Relaxed structures from a DFT study of the asymmetric 51.7° grain boundary (6 -8 5)/(2 0 -1) (Σ25) in CsCl-type NiAl

They can include metastable forms and reference structures, such as a clean host or a free molecule. Learned potentials proposed many of the starting structures, and made any amorphous part.

A form of the boundary (120 Al and 120 Ni atoms), relaxed in r2SCAN:
240
Lattice="8.5913 0 -0.0065 -0.9546 10.6726 -0.0039 1.516 -3.7072 31.2875" pbc="T T T"
Al 0 0 0
Al 0.994 3.908 0.188
Ni 4.227 7.314 0.232
Ni 6.22 0.566 0.318
Ni 7.205 4.474 0.579
Al 1.845 7.85 0.622
Al 3.858 1.112 0.7
Al 4.795 5.05 0.982
Ni -0.535 8.435 1.02
Ni 1.5 1.613 1.093
Al 5.679 8.969 1.345
Al 7.703 2.216 1.422
Ni 2.371 5.591 1.443
Ni 3.287 9.525 1.716
Ni 5.332 2.777 1.799
Al -0.046 6.164 1.858
Al 0.916 10.057 2.149
Al 2.91 3.319 2.182
Ni 6.144 6.744 2.283
Ni 8.096 -0.06 2.431
Ni 0.524 3.879 2.62
Al 5.75 0.513 2.738
Al 3.745 7.281 2.681
Al 6.695 4.454 3.032
Ni 3.396 1.07 3.086
Ni 1.353 7.841 3.09
Ni 4.298 4.974 3.352
Al 1.006 1.587 3.477
Al 7.571 8.414 3.496
Ni 7.249 2.153 3.767
Ni 5.17 8.978 3.8
Al 1.827 5.602 3.867
Al 4.869 2.711 4.201
Al 2.744 9.498 4.189
Ni 7.996 6.126 4.345
Ni 2.419 3.334 4.541
Al 5.636 6.721 4.696
Ni 0.376 9.998 4.846
Al 7.578 -0.037 4.977
Al -0.091 3.819 5.038
Ni 5.16 0.435 5.077
Ni 3.205 7.377 5.212
Al 2.896 1.09 5.492
Ni 6.122 4.41 5.457
Al 0.844 7.744 5.55
Ni 0.499 1.647 5.749
Al 3.724 5.099 5.673
Ni 7.1 8.299 5.978
Ni 6.688 2.008 6.143
Ni 1.237 5.471 6.267
Al 4.803 9.053 6.302
Ni 4.36 2.922 6.462
Al 7.411 5.885 6.771
Ni 2.463 9.553 6.813
Al 2.071 3.26 6.915
Ni 4.995 6.813 7.073
Al 4.939 0.76 7.447
Ni 8.344 3.415 7.422
Ni 1.851 0.916 7.584
Al 2.45 7.094 7.68
Al 0.166 9.313 7.674
Al 7.927 0.839 7.844
Al 6.09 3.088 8.106
Al 4.115 4.839 8.172
Ni 6.455 8.962 8.405
Ni -0.011 6.962 8.51
Ni 1.675 4.849 8.698
Ni 3.615 2.537 8.785
Al 4.116 8.86 9.024
Al 6.072 6.645 9.198
Al 3.152 0.191 9.327
Al 1.209 2.463 9.315
Al 7.92 4.663 9.353
Ni 1.757 8.543 9.68
Ni 0.699 0.054 9.777
Ni 3.639 6.516 9.804
Ni 7.478 2.28 9.958
Ni 5.517 4.312 10.073
Al 6.93 -0.143 10.351
Al 7.926 8.398 10.394
Al 5.094 1.926 10.536
Al 1.243 6.305 10.542
Al 3.118 4.144 10.594
Ni 5.515 8.209 11.023
Ni 4.581 -0.434 11.174
Ni 2.714 1.757 11.183
Ni 0.754 3.946 11.218
Ni 7.404 6.102 11.198
Al 2.176 -0.615 11.739
Al 0.311 1.544 11.791
Al 5.016 5.88 11.826
Al 3.125 7.948 11.752
Al 6.975 3.714 11.884
Ni 8.395 -0.795 12.327
Ni 6.522 1.305 12.399
Ni 0.711 7.753 12.423
Ni 4.589 3.493 12.479
Ni 2.621 5.634 12.485
Al 6.028 -1.029 13.051
Al 4.132 1.112 13.075
Al 2.195 3.27 13.105
Al 0.245 5.426 13.117
Al 6.923 7.57 13.07
Ni 3.621 -1.236 13.675
Ni 1.75 0.909 13.679
Ni 8.408 3.05 13.738
Ni 4.539 7.327 13.736
Ni 6.447 5.222 13.761
Al 1.217 -1.428 14.329
Al 7.943 0.679 14.328
Al 6.023 2.831 14.364
Al 4.067 4.987 14.386
Al 2.151 7.118 14.37
Ni 7.427 -1.655 15.025
Ni 5.568 0.475 14.974
Ni 3.645 2.621 14.984
Ni 1.674 4.773 15.03
Ni 8.35 6.914 15.022
Al 3.163 0.26 15.613
Al 1.247 2.397 15.63
Al 4.087 8.812 15.64
Al 7.882 4.555 15.657
Al 5.966 6.692 15.674
Ni 0.779 0.038 16.265
Ni 7.455 2.179 16.257
Ni 5.484 4.331 16.303
Ni 3.561 6.477 16.313
Ni 1.702 8.607 16.263
Al 6.978 -0.166 16.918
Al 5.063 1.965 16.901
Al 3.106 4.121 16.923
Al 1.186 6.273 16.959
Al 7.912 8.38 16.958
Ni 2.682 1.73 17.526
Ni 0.721 3.902 17.549
Ni 4.59 -0.375 17.551
Ni 7.379 6.043 17.608
Ni 5.508 8.188 17.612
Al 2.206 -0.618 18.217
Al 8.884 1.526 18.17
Al 6.935 3.681 18.182
Al 4.997 5.84 18.213
Al 3.101 7.981 18.236
Ni 6.508 1.318 18.802
Ni 4.54 3.459 18.808
Ni 8.418 -0.801 18.864
Ni 2.607 5.647 18.888
Ni 0.735 7.747 18.96
Al 2.154 3.238 19.403
Al 6.004 -0.996 19.536
Al 4.113 1.072 19.461
Al 8.818 5.408 19.496
Al 6.953 7.567 19.548
Ni 1.725 0.85 20.089
Ni 8.375 3.006 20.069
Ni 6.415 5.195 20.104
Ni 4.548 7.386 20.113
Ni 3.614 -1.258 20.264
Al 7.886 0.647 20.745
Al 6.011 2.808 20.693
Al 4.035 5.026 20.751
Al 1.203 -1.447 20.893
Al 2.199 7.095 20.936
Ni 3.613 2.64 21.214
Ni 1.652 4.672 21.329
Ni 5.49 0.436 21.483
Ni 8.431 6.898 21.51
Ni 7.372 -1.591 21.607
Al 1.209 2.289 21.934
Al 7.92 4.489 21.972
Al 5.977 6.76 21.96
Al 3.057 0.307 22.089
Al 5.014 -1.908 22.263
Ni 5.514 4.415 22.502
Ni 7.455 2.103 22.589
Ni 9.14 -0.011 22.777
Ni 2.674 -2.011 22.882
Al 5.014 2.113 23.115
Al 3.039 3.864 23.181
Al 1.202 6.113 23.443
Al 8.963 -2.361 23.613
Al 6.679 -0.142 23.607
Ni 7.278 6.036 23.703
Al 4.19 6.192 23.84
Ni 0.785 3.537 23.865
Ni 4.134 0.139 24.214
Al 7.058 3.692 24.372
Ni 6.666 -2.601 24.474
Al 1.718 1.066 24.517
Ni 4.769 4.03 24.825
Al 4.326 -2.101 24.985
Ni 7.892 1.481 25.02
Ni 2.441 4.944 25.144
Ni 2.029 -1.347 25.309
Ni 8.63 5.304 25.538
Al 5.405 1.853 25.614
Al 8.285 -0.792 25.737
Ni 3.007 2.542 25.83
Al 6.233 5.862 25.795
Ni 5.924 -0.426 26.075
Al 9.22 3.133 26.249
Ni 3.969 6.517 26.21
Al 1.551 6.989 26.31
Ni 8.753 -3.046 26.441
Al 3.493 0.231 26.591
Ni 6.71 3.618 26.746
Ni 1.133 0.826 26.942
Al 6.385 -2.546 27.098
Al 4.26 4.241 27.086
Al 7.302 1.35 27.42
Ni 3.959 -2.026 27.487
Ni 1.88 4.799 27.52
Al 1.558 -1.462 27.792
Al 8.123 5.365 27.81
Ni 4.831 1.978 27.935
Ni 7.776 -0.889 28.197
Ni 5.733 5.882 28.201
Al 2.435 2.498 28.255
Al 3.379 6.439 28.549
Al 5.384 -0.329 28.606
Ni 8.605 3.073 28.667
Ni 1.033 7.012 28.856
Ni 2.985 0.208 29.004
Al 8.213 -3.105 29.139
Al 6.219 3.633 29.105
Al 9.176 0.788 29.429
Ni 3.797 4.175 29.488
Ni 5.842 -2.573 29.571
Ni 6.758 1.361 29.844
Al 3.45 -2.017 29.942
Al 1.427 4.736 29.865
Ni 7.629 5.339 30.194
Ni 9.664 -1.483 30.267
Al 4.334 1.902 30.305
Al 5.271 5.84 30.587
Al 7.284 -0.898 30.665
Ni 1.925 2.478 30.708
Ni 2.909 6.386 30.969
Ni 4.902 -0.363 31.056
Al 8.135 3.044 31.099

A form of the boundary (115 Al and 115 Ni atoms), relaxed in r2SCAN:
230
Lattice="8.5913 0 0.0064 -0.9546 10.6726 0.0025 1.6405 0.0178 30.0066" pbc="T T T"
Ni 0.066 7.269 0.025
Al 5.197 3.932 0.341
Ni 1.896 0.568 0.414
Al 6.265 7.839 0.389
Ni 2.815 4.491 0.705
Al 8.085 1.125 0.836
Ni 3.907 8.384 0.776
Al 0.455 5.027 1.072
Al 1.492 8.953 1.157
Ni 5.684 1.695 1.269
Ni 6.679 5.572 1.383
Ni 7.7 9.493 1.557
Al 3.297 2.247 1.659
Al 4.309 6.127 1.757
Al 5.264 10.084 2.007
Ni 0.905 2.816 2.073
Ni 1.944 6.666 2.084
Al 7.104 3.373 2.437
Al -0.437 7.233 2.421
Ni 2.861 10.635 2.435
Al 1.424 0.531 2.822
Ni 4.728 3.932 2.846
Ni 5.787 7.769 2.772
Ni 7.599 1.149 3.244
Al 2.345 4.435 3.204
Al 3.379 8.358 3.159
Ni 1.017 8.882 3.522
Ni -0.074 5.02 3.591
Al 5.19 1.675 3.695
Al 7.16 9.529 3.93
Al 6.192 5.536 3.963
Ni 2.8 2.183 4.163
Ni 3.788 6.101 4.159
Ni 4.72 10.07 4.421
Al 0.431 2.845 4.53
Al 1.396 6.637 4.536
Ni 7.637 7.297 4.734
Al 2.32 10.527 4.911
Ni 6.685 3.324 5.003
Al 5.222 7.801 5.08
Ni 0.855 0.576 5.151
Al 4.364 3.88 5.311
Ni 2.874 8.175 5.47
Al 7.053 0.993 5.608
Ni 2.143 4.712 5.801
Al 0.519 8.889 5.819
Ni 4.586 1.424 6.062
Al 8.334 4.967 6.254
Ni 6.828 9.382 6.291
Al 2.19 2.354 6.551
Al 4.405 9.616 6.791
Al 6.748 7.046 6.926
Ni 8.249 2.536 7.066
Ni 6.075 4.725 7.206
Ni 4.263 6.929 7.222
Ni 1.24 0.284 7.482
Al 1.803 6.671 7.597
Ni 2.14 9.114 7.552
Al 5.741 2.408 7.841
Al 3.712 4.52 7.842
Al 7.515 0.27 8.117
Al -0.21 8.741 8.232
Ni 1.354 4.26 8.308
Ni 3.331 2.116 8.62
Ni 8.132 6.289 8.63
Ni 5.967 8.632 8.647
Ni 5.061 0.143 8.749
Al 7.57 4.015 9.09
Al 0.874 1.964 9.181
Al 5.614 6.194 9.179
Al 3.664 8.356 9.228
Al 1.751 10.518 9.36
Ni 3.199 5.995 9.737
Ni 5.165 3.854 9.777
Ni 7.015 1.765 9.915
Ni 1.325 8.036 9.902
Ni 7.965 10.312 10.007
Al 2.746 3.655 10.426
Al 0.887 5.702 10.478
Al 7.502 7.875 10.54
Al 4.646 1.567 10.608
Al 5.576 10.08 10.578
Ni 0.345 3.404 11.12
Ni 7.065 5.518 11.081
Ni 5.139 7.703 11.106
Ni 2.241 1.347 11.201
Ni 3.214 9.856 11.216
Al 4.655 5.349 11.722
Al 8.446 1.117 11.849
Al 6.546 3.234 11.801
Al 2.771 7.464 11.776
Al 0.843 9.608 11.825
Ni 4.135 3.048 12.45
Ni 2.281 5.116 12.408
Ni 0.394 7.238 12.404
Ni 7.058 9.414 12.444
Ni 6.066 0.894 12.504
Al 6.584 7.04 13.041
Al 3.68 0.682 13.113
Al 1.758 2.811 13.1
Al 8.471 4.909 13.058
Al 4.671 9.185 13.081
Ni 1.302 0.454 13.74
Ni 6.073 4.72 13.69
Ni 4.207 6.829 13.671
Ni 2.295 8.972 13.709
Ni 7.952 2.587 13.765
Al 1.814 6.613 14.344
Al 8.495 8.751 14.341
Al 7.512 0.227 14.377
Al 5.568 2.39 14.387
Al 3.686 4.508 14.376
Ni 5.127 0.013 15.003
Ni 3.179 2.169 15.038
Ni 1.283 4.292 15.027
Ni 8.017 6.407 14.979
Ni 6.12 8.53 14.967
Al 5.614 6.192 15.63
Al 3.731 8.309 15.618
Al 1.787 10.472 15.628
Al 0.805 1.949 15.665
Al 7.485 4.086 15.662
Ni 1.348 8.113 16.241
Ni 7.005 1.727 16.296
Ni 5.092 3.871 16.335
Ni 3.227 5.979 16.316
Ni 7.998 10.245 16.266
Al 4.628 1.515 16.924
Al 0.828 5.79 16.948
Al 7.541 7.888 16.905
Al 5.619 10.018 16.892
Al 2.716 3.659 16.964
Ni 3.234 9.805 17.501
Ni 2.242 1.286 17.561
Ni 8.905 3.461 17.602
Ni 7.019 5.583 17.597
Ni 5.164 7.652 17.556
Al 8.456 1.091 18.18
Al 6.529 3.236 18.229
Al 2.754 7.466 18.204
Al 0.854 9.582 18.156
Al 4.644 5.35 18.284
Ni 6.085 0.843 18.789
Ni 7.059 9.352 18.804
Ni 4.161 2.996 18.9
Ni 2.235 5.182 18.924
Ni 8.955 7.295 18.885
Al 3.723 0.619 19.427
Al 4.653 9.132 19.397
Al 1.797 2.824 19.465
Al 8.413 4.997 19.527
Al 6.553 7.044 19.579
Ni 1.334 0.388 19.998
Ni 7.974 2.663 20.103
Ni 2.284 8.934 20.09
Ni 4.135 6.845 20.228
Ni 6.101 4.705 20.269
Al 7.548 0.181 20.646
Al 5.635 2.343 20.777
Al 3.685 4.505 20.827
Al 8.425 8.735 20.824
Al 1.73 6.684 20.915
Ni 4.238 10.556 21.256
Ni 3.333 2.068 21.358
Ni 1.167 4.41 21.375
Ni 5.968 8.583 21.386
Ni 7.945 6.439 21.698
Al 9.509 1.958 21.773
Al 1.784 10.429 21.888
Al 5.588 6.179 22.164
Al 3.559 8.291 22.165
Al 7.497 4.028 22.408
Ni 7.159 1.585 22.454
Ni 8.059 10.415 22.524
Ni 5.036 3.771 22.784
Ni 3.225 5.974 22.799
Ni 1.05 8.164 22.94
Al 2.551 3.653 23.079
Al 4.894 1.083 23.215
Al 7.11 8.345 23.454
Ni 2.471 1.317 23.715
Al 0.965 5.733 23.751
Ni 4.713 9.275 23.943
Al 8.78 1.811 24.186
Ni 7.157 5.987 24.205
Al 2.247 9.707 24.398
Ni 6.426 2.525 24.535
Al 4.936 6.82 24.695
Al 4.078 2.898 24.925
Ni 8.444 10.123 24.854
Ni 2.614 7.375 25.002
Al 6.979 0.172 25.094
Ni 1.662 3.402 25.271
Al 7.904 4.062 25.47
Al 8.869 7.854 25.476
Ni 4.579 0.629 25.584
Ni 5.512 4.598 25.847
Ni 6.499 8.516 25.843
Al 3.108 5.164 26.043
Al 2.14 1.17 26.075
Al 4.109 9.024 26.31
Ni 9.374 5.679 26.415
Ni 8.282 1.817 26.483
Al 5.921 2.341 26.846
Al 6.954 6.264 26.802
Ni 1.7 9.55 26.761
Ni 3.512 2.93 27.233
Ni 4.571 6.767 27.159
Al 7.876 10.168 27.183
Ni 6.439 0.064 27.57
Al 9.736 3.466 27.585
Al 2.195 7.327 27.569
Ni 7.356 4.033 27.922
Ni 8.394 7.883 27.933
Al 4.035 0.616 27.999
Al 4.991 4.572 28.249
Al 6.003 8.452 28.347
Ni 1.599 1.207 28.448
Ni 2.621 5.128 28.622
Ni 3.615 9.005 28.736
Al 7.807 1.747 28.848
Al 8.844 5.672 28.933
Ni 5.392 2.316 29.23
Al 1.214 9.574 29.169
Ni 6.485 6.208 29.3
Al 3.034 2.86 29.616
Ni 7.403 10.132 29.591
Al 4.102 6.768 29.664
Al 5.936 0.018 30.007
Ni 9.233 3.43 29.981

A form of the boundary (115 Al and 115 Ni atoms), relaxed in r2SCAN:
230
Lattice="8.5913 0 0.0025 -0.9546 10.6726 -0.0029 1.6557 0.0399 30.0051" pbc="T T T"
Al 4.296 0 0
Ni 0.066 7.269 0.024
Al 5.197 3.931 0.341
Ni 1.896 0.568 0.414
Al 6.265 7.839 0.39
Ni 2.815 4.492 0.705
Al 8.085 1.125 0.836
Ni 3.907 8.384 0.777
Al 0.455 5.028 1.072
Al 1.492 8.953 1.157
Ni 5.685 1.695 1.27
Ni 6.679 5.572 1.384
Ni 7.7 9.493 1.557
Al 3.297 2.247 1.658
Al 4.309 6.127 1.757
Al 5.264 10.084 2.007
Ni 0.905 2.816 2.072
Ni 1.944 6.666 2.084
Al 7.104 3.372 2.437
Al -0.437 7.233 2.421
Ni 2.861 10.635 2.435
Al 1.424 0.531 2.822
Ni 4.729 3.932 2.847
Ni 5.787 7.769 2.773
Ni 7.6 1.149 3.244
Al 2.346 4.435 3.203
Al 3.379 8.358 3.16
Ni 1.018 8.882 3.522
Ni -0.074 5.021 3.589
Al 5.191 1.675 3.695
Al 7.16 9.53 3.93
Al 6.192 5.536 3.963
Ni 2.8 2.182 4.163
Ni 3.788 6.101 4.16
Ni 4.721 10.07 4.421
Al 0.431 2.846 4.53
Al 1.396 6.638 4.535
Ni 7.638 7.297 4.734
Al 2.321 10.526 4.911
Ni 6.686 3.325 5.003
Al 5.223 7.801 5.081
Ni 0.856 0.576 5.15
Al 4.365 3.878 5.311
Ni 2.874 8.173 5.472
Al 7.054 0.994 5.608
Ni 2.144 4.713 5.801
Al 0.519 8.889 5.819
Ni 4.587 1.422 6.063
Al 8.335 4.969 6.254
Ni 6.829 9.384 6.291
Al 2.19 2.356 6.551
Al 4.406 9.616 6.791
Al 6.75 7.049 6.927
Ni 8.249 2.538 7.066
Ni 6.076 4.728 7.206
Ni 4.265 6.932 7.223
Ni 1.241 0.287 7.481
Al 1.804 6.675 7.596
Ni 2.141 9.12 7.55
Al 5.741 2.411 7.839
Al 3.713 4.523 7.841
Al 7.516 0.273 8.117
Al -0.209 8.744 8.232
Ni 1.355 4.263 8.308
Ni 3.332 2.119 8.619
Ni 8.134 6.292 8.63
Ni 5.968 8.634 8.647
Ni 5.062 0.146 8.748
Al 7.57 4.018 9.09
Al 0.875 1.967 9.181
Al 5.616 6.197 9.179
Al 3.665 8.359 9.228
Al 1.752 10.521 9.36
Ni 3.2 5.998 9.736
Ni 5.166 3.857 9.776
Ni 7.016 1.768 9.915
Ni 1.326 8.039 9.902
Ni 7.966 10.314 10.007
Al 2.747 3.658 10.426
Al 0.888 5.705 10.478
Al 7.503 7.878 10.54
Al 4.647 1.57 10.608
Al 5.577 10.083 10.578
Ni 0.346 3.407 11.119
Ni 7.066 5.52 11.081
Ni 5.14 7.706 11.105
Ni 2.241 1.35 11.201
Ni 3.215 9.859 11.216
Al 4.656 5.352 11.721
Al 8.446 1.12 11.849
Al 6.547 3.236 11.8
Al 2.772 7.466 11.776
Al 0.844 9.611 11.825
Ni 4.136 3.05 12.45
Ni 2.282 5.119 12.408
Ni 0.396 7.241 12.404
Ni 7.058 9.417 12.444
Ni 6.066 0.897 12.504
Al 6.585 7.043 13.041
Al 3.681 0.685 13.113
Al 1.759 2.814 13.1
Al 8.472 4.912 13.057
Al 4.672 9.187 13.081
Ni 1.302 0.457 13.739
Ni 6.074 4.723 13.689
Ni 4.208 6.831 13.67
Ni 2.296 8.975 13.708
Ni 7.952 2.59 13.764
Al 1.815 6.616 14.343
Al 8.496 8.754 14.34
Al 7.513 0.23 14.377
Al 5.569 2.393 14.387
Al 3.687 4.511 14.376
Ni 3.18 2.172 15.038
Ni 1.284 4.295 15.026
Ni 8.018 6.41 14.979
Ni 6.121 8.533 14.967
Ni 4.173 10.689 14.999
Al 5.614 6.194 15.629
Al 3.732 8.312 15.618
Al 1.788 10.475 15.628
Al 0.806 1.951 15.664
Al 7.486 4.089 15.661
Ni 1.349 8.115 16.24
Ni 7.005 1.73 16.296
Ni 5.093 3.874 16.334
Ni 3.227 5.982 16.315
Ni 7.999 10.248 16.265
Al 4.629 1.518 16.924
Al 0.829 5.793 16.947
Al 7.542 7.891 16.905
Al 5.62 10.02 16.892
Al 2.716 3.662 16.964
Ni 3.235 9.808 17.501
Ni 2.243 1.288 17.56
Ni 8.906 3.464 17.601
Ni 7.019 5.586 17.597
Ni 5.165 7.655 17.555
Al 8.457 1.094 18.18
Al 6.529 3.239 18.229
Al 2.754 7.469 18.204
Al 0.855 9.585 18.156
Al 4.645 5.353 18.283
Ni 6.086 0.846 18.789
Ni 7.06 9.355 18.804
Ni 4.161 2.999 18.899
Ni 2.235 5.185 18.924
Ni 8.955 7.298 18.886
Al 3.724 0.622 19.427
Al 4.654 9.135 19.397
Al 1.798 2.827 19.464
Al 8.413 5 19.526
Al 6.554 7.047 19.579
Ni 1.335 0.391 19.997
Ni 7.975 2.666 20.103
Ni 2.285 8.937 20.09
Ni 4.135 6.848 20.229
Ni 6.102 4.707 20.269
Al 7.549 0.184 20.645
Al 5.636 2.346 20.777
Al 3.685 4.508 20.826
Al 8.426 8.738 20.824
Al 1.731 6.687 20.915
Ni 4.239 10.559 21.256
Ni 3.334 2.071 21.358
Ni 1.167 4.413 21.374
Ni 5.969 8.586 21.385
Ni 7.946 6.442 21.696
Al 9.51 1.961 21.772
Al 1.785 10.432 21.888
Al 5.589 6.182 22.164
Al 3.56 8.294 22.166
Al 7.497 4.03 22.409
Ni 7.16 1.586 22.454
Ni 8.06 10.418 22.524
Ni 5.036 3.773 22.782
Ni 3.225 5.977 22.799
Ni 1.052 8.167 22.939
Al 2.551 3.656 23.078
Al 4.895 1.089 23.214
Al 7.111 8.349 23.454
Ni 2.472 1.321 23.714
Al 0.966 5.736 23.751
Ni 4.715 9.283 23.942
Al 8.782 1.816 24.186
Ni 7.158 5.992 24.204
Al 2.248 9.711 24.397
Ni 6.427 2.532 24.533
Al 4.937 6.827 24.693
Al 4.079 2.904 24.924
Ni 8.445 10.129 24.854
Ni 2.615 7.38 25.001
Al 6.98 0.179 25.094
Ni 1.663 3.408 25.27
Al 7.905 4.068 25.469
Al 8.87 7.859 25.475
Ni 4.58 0.635 25.583
Ni 5.513 4.604 25.845
Ni 6.501 8.523 25.842
Al 3.109 5.169 26.042
Al 2.141 1.175 26.074
Al 4.111 9.03 26.309
Ni 9.375 5.684 26.415
Ni 8.283 1.823 26.482
Al 5.922 2.347 26.845
Al 6.955 6.27 26.801
Ni 1.701 9.556 26.761
Ni 3.514 2.936 27.232
Ni 4.573 6.773 27.158
Al 7.877 10.174 27.183
Ni 6.44 0.07 27.57
Al 9.738 3.472 27.584
Al 2.197 7.333 27.568
Ni 7.358 4.039 27.921
Ni 8.396 7.889 27.932
Al 4.037 0.621 27.998
Al 4.992 4.578 28.248
Al 6.004 8.458 28.346
Ni 1.601 1.212 28.447
Ni 2.622 5.133 28.621
Ni 3.617 9.01 28.735
Al 7.809 1.752 28.848
Al 8.846 5.677 28.933
Ni 5.394 2.321 29.228
Al 1.216 9.58 29.169
Ni 6.486 6.213 29.3
Al 3.036 2.866 29.615
Ni 7.405 10.137 29.591
Al 4.104 6.774 29.663
Ni 9.235 3.436 29.98
